Relaxed crystal structures

SnNb2O5 (Pmmm), relaxed in r2SCAN+rVV10:
{"group": "Pmmm", "cell": {"a": 2.761, "b": 3.3, "c": 10.189}, "sites": [["Sn", "1a", 0, 0, 0], ["Nb", "2t", 0.5, 0.5, 0.3149], ["O", "1h", 0.5, 0.5, 0.5], ["O", "2q", 0, 0, 0.331], ["O", "2r", 0, 0.5, 0.1487]]}

SnNb2O5 (P21/c), relaxed in r2SCAN+rVV10:
{"group": "P2_1/c", "cell": {"a": 15.608, "b": 4.859, "c": 5.713, "beta": 91.58}, "sites": [["Sn", "4e", 0.4114, 0.0111, 0.7568], ["Nb", "4e", 0.0871, 0.0215, 0.1719], ["Nb", "4e", 0.2375, -0.0184, 0.4114], ["O", "4e", 0.031, 0.2007, 0.8517], ["O", "4e", 0.1223, 0.7703, 0.4367], ["O", "4e", 0.2028, 0.2282, 0.1417], ["O", "4e", 0.2919, 0.7977, 0.7214], ["O", "4e", 0.3592, 0.1741, 0.4459]]}

SnNb2O5 (P-1), relaxed in r2SCAN+rVV10:
{"group": "P-1", "cell": {"a": 41.994, "b": 4.851, "c": 5.552, "alpha": 90.12, "beta": 96.55, "gamma": 89.14}, "sites": [["Sn", "2i", 0.3895, 0.2693, 0.2351], ["Sn", "2i", 0.4124, 0.9374, 0.68], ["Sn", "2i", 0.4607, 0.3858, 0.7123], ["Sn", "2i", 0.4371, 0.6866, 0.1737], ["Sn", "2i", 0.4895, 0.1419, 0.2431], ["Nb", "2i", 0.0328, 0.0042, 0.2129], ["Nb", "2i", 0.0326, 0.4865, 0.7126], ["Nb", "2i", 0.1151, 0.4781, 0.6145], ["Nb", "2i", 0.1153, -0.0041, 0.114], ["Nb", "2i", 0.1809, 0.4868, 1.0397], ["Nb", "2i", 0.1802, -0.0309, 0.5392], ["Nb", "2i", 0.2624, -0.0306, 0.4502], ["Nb", "2i", 0.2638, 0.4814, 0.9456], ["Nb", "2i", 0.3297, -0.0239, 0.8731], ["Nb", "2i", 0.3265, 0.4701, 0.3779], ["O", "2i", 0.013, 0.1763, 0.8567], ["O", "2i", 0.013, 0.3205, 0.3566], ["O", "2i", 0.1349, 0.3054, 0.97], ["O", "2i", 0.135, 0.1611, 0.4703], ["O", "2i", 0.161, 0.6583, 0.6837], ["O", "2i", 0.1609, 0.8023, 0.1832], ["O", "2i", 0.2836, 0.7834, 0.7938], ["O", "2i", 0.2833, 0.6545, 0.2963], ["O", "2i", 0.3101, 0.1473, 0.5202], ["O", "2i", 0.3081, 0.2832, 1.0159], ["O", "2i", 0.042, 0.6877, 0.9839], ["O", "2i", 0.0419, 0.8017, 0.484], ["O", "2i", 0.106, 0.7939, 0.8426], ["O", "2i", 0.1061, 0.68, 0.343], ["O", "2i", 0.1899, 0.17, 0.8103], ["O", "2i", 0.1899, 0.2835, 0.3106], ["O", "2i", 0.2539, 0.2771, 0.6728], ["O", "2i", 0.254, 0.1703, 0.1776], ["O", "2i", 0.3425, 0.6682, 0.6395], ["O", "2i", 0.3394, 0.7583, 0.1396], ["O", "2i", 0.074, 0.142, 0.1638], ["O", "2i", 0.0739, 0.3392, 0.6628], ["O", "2i", 0.2221, 0.6246, 0.9913], ["O", "2i", 0.2219, 0.8207, 0.4898], ["O", "2i", 0.3707, 0.1302, 0.8624]]}

SnNb2O5 (Pc), relaxed in r2SCAN+rVV10:
{"group": "Pc", "cell": {"a": 41.053, "b": 4.832, "c": 5.576, "beta": 90.87}, "sites": [["Sn", "2a", 0.4704, 0.7521, 0.099], ["Sn", "2a", 0.5273, 0.8624, 0.5053], ["Sn", "2a", 0.5769, 0.6414, -0.0096], ["Sn", "2a", 0.6266, 0.8624, 0.4754], ["Sn", "2a", 0.6835, 0.248, 0.3819], ["Nb", "2a", 0.0306, 0.7274, 0.0001], ["Nb", "2a", 0.9729, 0.7726, 0.764], ["Nb", "2a", 0.0977, 0.7618, 0.3579], ["Nb", "2a", 0.9059, 0.7382, 0.4063], ["Nb", "2a", 0.1813, 0.2412, 0.6972], ["Nb", "2a", 0.8222, 0.2593, 0.0634], ["Nb", "2a", 0.2479, 0.2588, 0.0735], ["Nb", "2a", 0.755, 0.2379, 0.707], ["Nb", "2a", 0.3317, 0.7408, 0.4172], ["Nb", "2a", 0.3988, 0.7621, 0.7737], ["O", "2a", 0.0176, 0.9678, 0.7235], ["O", "2a", 0.986, 0.5323, 0.0406], ["O", "2a", 0.0513, 0.568, 0.3243], ["O", "2a", 0.9523, 0.9319, 0.4397], ["O", "2a", 0.0765, 0.9355, 0.0181], ["O", "2a", 0.927, 0.5644, 0.746], ["O", "2a", 0.1068, 0.4479, 0.1175], ["O", "2a", 0.8968, 0.0518, 0.6468], ["O", "2a", 0.1396, 0.9055, 0.2774], ["O", "2a", 0.864, 0.5934, 0.4867], ["O", "2a", 0.2015, 0.0712, 0.0379], ["O", "2a", 0.8016, 0.4351, 0.7274], ["O", "2a", 0.2278, 0.4287, 0.7328], ["O", "2a", 0.7756, 0.0668, 0.0242], ["O", "2a", 0.1719, 0.5558, -0.0657], ["O", "2a", 0.8316, 0.9483, 0.8237], ["O", "2a", 0.2573, 0.9438, 0.8366], ["O", "2a", 0.7431, 0.5443, -0.0586], ["O", "2a", 0.2897, 0.4038, -0.0063], ["O", "2a", 0.7137, 0.0727, 0.7197], ["O", "2a", 0.3522, 0.5654, 0.7534], ["O", "2a", 0.3783, 0.9331, 0.4562], ["O", "2a", 0.3223, 0.0525, 0.6564], ["O", "2a", 0.4107, 0.4555, 0.5394], ["O", "2a", 0.4401, 0.9272, 0.7609]]}

SnNb2O5 (C2/m), relaxed in r2SCAN+rVV10:
{"group": "C2/m", "cell": {"a": 163.175, "b": 3.826, "c": 3.955, "beta": 92.88}, "sites": [["Sn", "4i", 0.2019, 0, 0.6234], ["Sn", "4i", 0.7132, 0, 0.1609], ["Sn", "4i", 0.2233, 0, 0.6882], ["Sn", "4i", 0.7336, 0, 0.2123], ["Sn", "4i", 0.2446, 0, 0.74], ["Nb", "4i", 0.0078, 0, 0.2904], ["Nb", "4i", 0.5241, 0, 0.2184], ["Nb", "4i", 0.5473, 0, 0.3712], ["Nb", "4i", 0.0636, 0, 0.2685], ["Nb", "4i", 0.0868, 0, 0.4324], ["Nb", "4i", 0.6031, 0, 0.3296], ["Nb", "4i", 0.6263, 0, 0.4944], ["Nb", "4i", 0.1426, 0, 0.3919], ["Nb", "4i", 0.1658, 0, 0.556], ["Nb", "4i", 0.6821, 0, 0.4529], ["O", "4i", 0.0047, 0, 0.7721], ["O", "4i", 0.5103, 0, 0.2673], ["O", "4i", 0.0206, 0, 0.2553], ["O", "4i", 0.5234, 0, 0.758], ["O", "4i", 0.5355, 0, 0.2865], ["O", "4i", 0.5471, 0, 0.8208], ["O", "4i", 0.0501, 0, 0.3144], ["O", "4i", 0.5604, 0, 0.3233], ["O", "4i", 0.0631, 0, 0.8168], ["O", "4i", 0.075, 0, 0.3474], ["O", "4i", 0.0867, 0, 0.8817], ["O", "4i", 0.5896, 0, 0.3761], ["O", "4i", 0.0999, 0, 0.3847], ["O", "4i", 0.6027, 0, 0.8784], ["O", "4i", 0.6146, 0, 0.4093], ["O", "4i", 0.6263, 0, 0.9436], ["O", "4i", 0.1291, 0, 0.4381], ["O", "4i", 0.6394, 0, 0.4469], ["O", "4i", 0.1422, 0, 0.9406], ["O", "4i", 0.1541, 0, 0.4716], ["O", "4i", 0.1658, 0, 1.0053], ["O", "4i", 0.6686, 0, 0.4998], ["O", "4i", 0.179, 0, 0.5078], ["O", "4i", 0.6817, 0, 0.9994], ["O", "4i", 0.6936, 0, 0.5327]]}

SnNb2O5 (P1), relaxed in r2SCAN+rVV10:
{"group": "P1", "cell": {"a": 43.07, "b": 4.874, "c": 5.632, "alpha": 90.44, "beta": 94.91, "gamma": 90.04}, "sites": [["Sn", "1a", 0.4609, 0.75, 0.835], ["Sn", "1a", 0.4622, 0.2415, 0.5972], ["Sn", "1a", 0.5184, 0.7449, 0.123], ["Sn", "1a", 0.5188, 0.2498, 0.3732], ["Sn", "1a", 0.5755, 0.7483, 0.9132], ["Sn", "1a", 0.5756, 0.2459, 0.6626], ["Sn", "1a", 0.6324, 0.7442, 0.2026], ["Sn", "1a", 0.6328, 0.2492, 0.4525], ["Sn", "1a", 0.689, 0.7524, 0.9788], ["Sn", "1a", 0.6902, 0.2438, 0.7406], ["Nb", "1a", 0.0316, 0.7304, 0.0189], ["Nb", "1a", 0.0325, 0.2695, 0.5216], ["Nb", "1a", 0.9767, 0.762, 0.7598], ["Nb", "1a", 0.9758, 0.2225, 0.2569], ["Nb", "1a", 0.0956, 0.7564, 0.4139], ["Nb", "1a", 0.0954, 0.2378, 0.9139], ["Nb", "1a", 0.9127, 0.7358, 0.3651], ["Nb", "1a", 0.9128, 0.2547, 0.865], ["Nb", "1a", 0.1756, 0.2483, 0.7979], ["Nb", "1a", 0.1757, 0.7604, 0.2994], ["Nb", "1a", 0.8326, 0.2422, 0.9791], ["Nb", "1a", 0.8326, 0.7313, 0.4792], ["Nb", "1a", 0.2385, 0.2574, 0.215], ["Nb", "1a", 0.2384, 0.7444, 0.7134], ["Nb", "1a", 0.7694, 0.2334, 0.5632], ["Nb", "1a", 0.7704, 0.7454, 0.0684], ["Nb", "1a", 0.3186, 0.7518, 0.5981], ["Nb", "1a", 0.3186, 0.2629, 0.098], ["Nb", "1a", 0.3818, 0.7608, 1.0143], ["Nb", "1a", 0.3808, 0.2487, 0.509], ["O", "1a", 0.0184, 0.9645, 0.735], ["O", "1a", 0.0187, 0.0348, 0.2385], ["O", "1a", 0.9901, 0.5272, 0.0433], ["O", "1a", 0.9897, 0.4577, 0.5398], ["O", "1a", 0.0503, 0.5662, 0.3537], ["O", "1a", 0.0507, 0.4321, 0.8524], ["O", "1a", 0.9581, 0.9259, 0.425], ["O", "1a", 0.9577, 0.06, 0.9263], ["O", "1a", 0.0753, 0.939, 0.0632], ["O", "1a", 0.0751, 0.0616, 0.5641], ["O", "1a", 0.9331, 0.5532, 0.7154], ["O", "1a", 0.9333, 0.4307, 0.2142], ["O", "1a", 0.1035, 0.4515, 0.1759], ["O", "1a", 0.1035, 0.5496, 0.6752], ["O", "1a", 0.9049, 0.0406, 0.6028], ["O", "1a", 0.9049, 0.943, 0.1036], ["O", "1a", 0.1351, 0.902, 0.3605], ["O", "1a", 0.1352, 0.1007, 0.8585], ["O", "1a", 0.8733, 0.5897, 0.4181], ["O", "1a", 0.8732, 0.3916, 0.9191], ["O", "1a", 0.1938, 0.0714, 0.1523], ["O", "1a", 0.1939, 0.9335, 0.6517], ["O", "1a", 0.8143, 0.4241, 0.6271], ["O", "1a", 0.8149, 0.559, 0.1258], ["O", "1a", 0.2191, 0.4333, 0.8625], ["O", "1a", 0.2191, 0.5722, 0.3631], ["O", "1a", 0.789, 0.0612, 0.9132], ["O", "1a", 0.7892, 0.917, 0.4163], ["O", "1a", 0.1659, 0.5564, 0.0365], ["O", "1a", 0.1659, 0.4474, 0.5357], ["O", "1a", 0.8426, 0.9368, 0.741], ["O", "1a", 0.8423, 0.0447, 0.242], ["O", "1a", 0.2469, 0.9488, 0.9795], ["O", "1a", 0.247, 0.0574, 0.4799], ["O", "1a", 0.7601, 0.546, 0.7982], ["O", "1a", 0.762, 0.4286, 0.2932], ["O", "1a", 0.278, 0.402, 0.1584], ["O", "1a", 0.2781, 0.6057, 0.6573], ["O", "1a", 0.7287, 0.1177, 0.5956], ["O", "1a", 0.731, 0.87, 0.1309], ["O", "1a", 0.3371, 0.5704, 0.95], ["O", "1a", 0.3364, 0.4347, 0.4515], ["O", "1a", 0.3624, 0.9327, 0.6638], ["O", "1a", 0.3622, 0.0772, 0.1607], ["O", "1a", 0.3089, 0.058, 0.8354], ["O", "1a", 0.3092, 0.9489, 0.3346], ["O", "1a", 0.3913, 0.448, 0.7788], ["O", "1a", 0.3893, 0.5656, 0.2839], ["O", "1a", 0.4226, 0.8764, 0.9816], ["O", "1a", 0.4203, 0.1237, 0.4454]]}

SnNb2O5 (P2/c), relaxed in r2SCAN+rVV10:
{"group": "P2/c", "cell": {"a": 40.985, "b": 4.831, "c": 5.602, "beta": 90.01}, "sites": [["Sn", "4g", 0.3905, 0.758, 0.3034], ["Sn", "4g", 0.4518, 0.8699, 0.7552], ["Sn", "2f", 0.5, 0.6353, 0.25], ["Nb", "4g", 0.042, 0.2419, 0.666], ["Nb", "4g", 0.1084, 0.2581, 0.0356], ["Nb", "4g", 0.1924, 0.7442, 0.3776], ["Nb", "4g", 0.2584, 0.7578, 0.7182], ["Nb", "4g", 0.3219, 0.7476, 0.9747], ["O", "2e", 0, 0.9021, 0.25], ["O", "4g", 0.0621, 0.0707, 0.0045], ["O", "4g", 0.0884, 0.4295, 0.6974], ["O", "4g", 0.0325, 0.5557, 0.9051], ["O", "4g", 0.118, 0.9448, 0.7962], ["O", "4g", 0.1505, 0.4038, 0.9522], ["O", "4g", 0.1833, 0.0497, 0.6155], ["O", "4g", 0.2137, 0.5603, 0.7067], ["O", "4g", 0.2395, 0.9316, 0.4069], ["O", "4g", 0.2752, 0.5512, 0.0012], ["O", "4g", 0.301, 0.9529, 0.6778], ["O", "4g", 0.3366, 0.4565, 0.7609], ["O", "4g", 0.3646, 0.9323, 0.0007]]}

NbO2 (P21/c), relaxed in r2SCAN+rVV10:
{"group": "P2_1/c", "cell": {"a": 5.68, "b": 4.832, "c": 5.683, "beta": 116.42}, "sites": [["Nb", "4e", 0.2692, 0.0232, 0.2838], ["O", "4e", 0.0948, 0.199, 0.8912], ["O", "4e", 0.3749, 0.7711, 0.5949]]}

SnNb2O5 (P1), relaxed in r2SCAN+rVV10:
{"group": "P1", "cell": {"a": 41.537, "b": 4.828, "c": 5.58, "alpha": 89.98, "beta": 88.36, "gamma": 89.35}, "sites": [["Sn", "1a", 0.4, 0.76, 0.902], ["Sn", "1a", 0.3986, 0.2379, 0.4056], ["Sn", "1a", 0.4526, 0.8349, 0.3029], ["Sn", "1a", 0.4608, 0.0961, 0.8032], ["Sn", "1a", 0.5061, 0.5849, 0.7966], ["Sn", "1a", 0.4963, 0.3372, 0.2989], ["Sn", "1a", 0.5571, 0.9499, 0.3027], ["Sn", "1a", 0.5646, 0.1632, 0.8011], ["Sn", "1a", 0.6014, 0.4435, 0.3099], ["Sn", "1a", 0.6068, 0.6599, 0.8109], ["Nb", "1a", 0.0305, 0.7926, 0.286], ["Nb", "1a", 0.0305, 0.2753, 0.786], ["Nb", "1a", 0.9648, 0.7815, 0.9311], ["Nb", "1a", 0.9647, 0.2991, 0.4311], ["Nb", "1a", 0.1134, 0.2667, 0.6001], ["Nb", "1a", 0.1134, 0.7844, 0.1], ["Nb", "1a", 0.8819, 0.3076, 0.6173], ["Nb", "1a", 0.882, 0.7903, 0.1167], ["Nb", "1a", 0.1791, 0.278, 0.9548], ["Nb", "1a", 0.1791, 0.7607, 0.4549], ["Nb", "1a", 0.8163, 0.2967, 0.262], ["Nb", "1a", 0.816, 0.8146, 0.7623], ["Nb", "1a", 0.262, 0.7517, 0.2723], ["Nb", "1a", 0.262, 0.2699, 0.7726], ["Nb", "1a", 0.7331, 0.8266, 0.954], ["Nb", "1a", 0.7338, 0.3101, 0.4495], ["Nb", "1a", 0.3282, 0.7651, 0.6088], ["Nb", "1a", 0.3285, 0.2426, 0.1075], ["Nb", "1a", 0.6691, 0.8136, 0.5972], ["Nb", "1a", 0.667, 0.3366, 0.0978], ["O", "1a", 0.0109, 0.9643, 0.951], ["O", "1a", 0.0109, 0.1072, 0.451], ["O", "1a", 0.9848, 0.6098, 0.2648], ["O", "1a", 0.9848, 0.4668, 0.7647], ["O", "1a", 0.0401, 0.4764, 0.0454], ["O", "1a", 0.0401, 0.5894, 0.5454], ["O", "1a", 0.9557, 0.0975, 0.1702], ["O", "1a", 0.9557, 0.985, 0.6702], ["O", "1a", 0.0721, 0.9326, 0.1921], ["O", "1a", 0.0721, 0.1268, 0.6922], ["O", "1a", 0.9235, 0.6414, 0.0233], ["O", "1a", 0.9235, 0.4472, 0.523], ["O", "1a", 0.1335, 0.0952, 0.9337], ["O", "1a", 0.1335, 0.9521, 0.4338], ["O", "1a", 0.8623, 0.4791, 0.2819], ["O", "1a", 0.8623, 0.6219, 0.7823], ["O", "1a", 0.1595, 0.4498, 0.62], ["O", "1a", 0.1595, 0.5925, 0.12], ["O", "1a", 0.8362, 0.1248, 0.5958], ["O", "1a", 0.8362, 0.9819, 0.0956], ["O", "1a", 0.1043, 0.5828, 0.8392], ["O", "1a", 0.1043, 0.4703, 0.3392], ["O", "1a", 0.8914, 0.9912, 0.3763], ["O", "1a", 0.8915, 0.1041, 0.8765], ["O", "1a", 0.1887, 0.962, 0.7142], ["O", "1a", 0.1887, 0.0746, 0.2142], ["O", "1a", 0.8071, 0.6123, 0.5013], ["O", "1a", 0.807, 0.5003, 0.0016], ["O", "1a", 0.2207, 0.4191, 0.8612], ["O", "1a", 0.2207, 0.6112, 0.361], ["O", "1a", 0.7749, 0.1557, 0.3543], ["O", "1a", 0.7748, 0.9632, 0.8542], ["O", "1a", 0.2824, 0.5746, 0.6009], ["O", "1a", 0.2826, 0.4441, 0.1013], ["O", "1a", 0.7129, 1.0015, 0.6207], ["O", "1a", 0.7127, 0.1377, 0.1202], ["O", "1a", 0.3084, 0.9403, 0.2947], ["O", "1a", 0.3082, 0.0733, 0.7966], ["O", "1a", 0.6892, 0.6379, 0.9294], ["O", "1a", 0.6878, 0.499, 0.4272], ["O", "1a", 0.253, 0.0642, 0.5139], ["O", "1a", 0.2529, 0.9598, 0.0141], ["O", "1a", 0.7432, 0.5109, 0.7085], ["O", "1a", 0.7431, 0.6219, 0.213], ["O", "1a", 0.3404, 0.4593, 0.3682], ["O", "1a", 0.3403, 0.5477, 0.8686], ["O", "1a", 0.6572, 0.1149, 0.8501], ["O", "1a", 0.6567, 1.0235, 0.3461], ["O", "1a", 0.369, 0.9295, 0.5821], ["O", "1a", 0.3701, 0.0797, 0.0806]]}

SnNb2O5 (P21/c), relaxed in r2SCAN+rVV10:
{"group": "P2_1/c", "cell": {"a": 32.423, "b": 4.808, "c": 5.651, "beta": 91.65}, "sites": [["Sn", "4e", 0.027, 0.1098, 0.2644], ["Sn", "4e", 0.1024, 0.0144, 0.7387], ["Nb", "4e", 0.1889, 0.003, 0.1249], ["Nb", "4e", 0.2729, 0.5019, 0.2901], ["Nb", "4e", 0.3792, 0.5096, 0.4425], ["Nb", "4e", 0.4636, 0.0208, 0.6083], ["O", "4e", 0.1364, 0.1885, 0.0388], ["O", "4e", 0.1681, 0.7332, 0.8516], ["O", "4e", 0.2122, 0.1977, 0.8041], ["O", "4e", 0.2434, 0.6962, 0.5931], ["O", "4e", 0.2832, 0.2053, 0.5217], ["O", "4e", 0.3253, 0.6588, 0.3558], ["O", "4e", 0.3669, 0.2027, 0.1938], ["O", "4e", 0.4055, 0.6892, 0.1117], ["O", "4e", 0.4373, 0.1851, 0.9224], ["O", "4e", 0.4801, 0.7199, 0.8383]]}
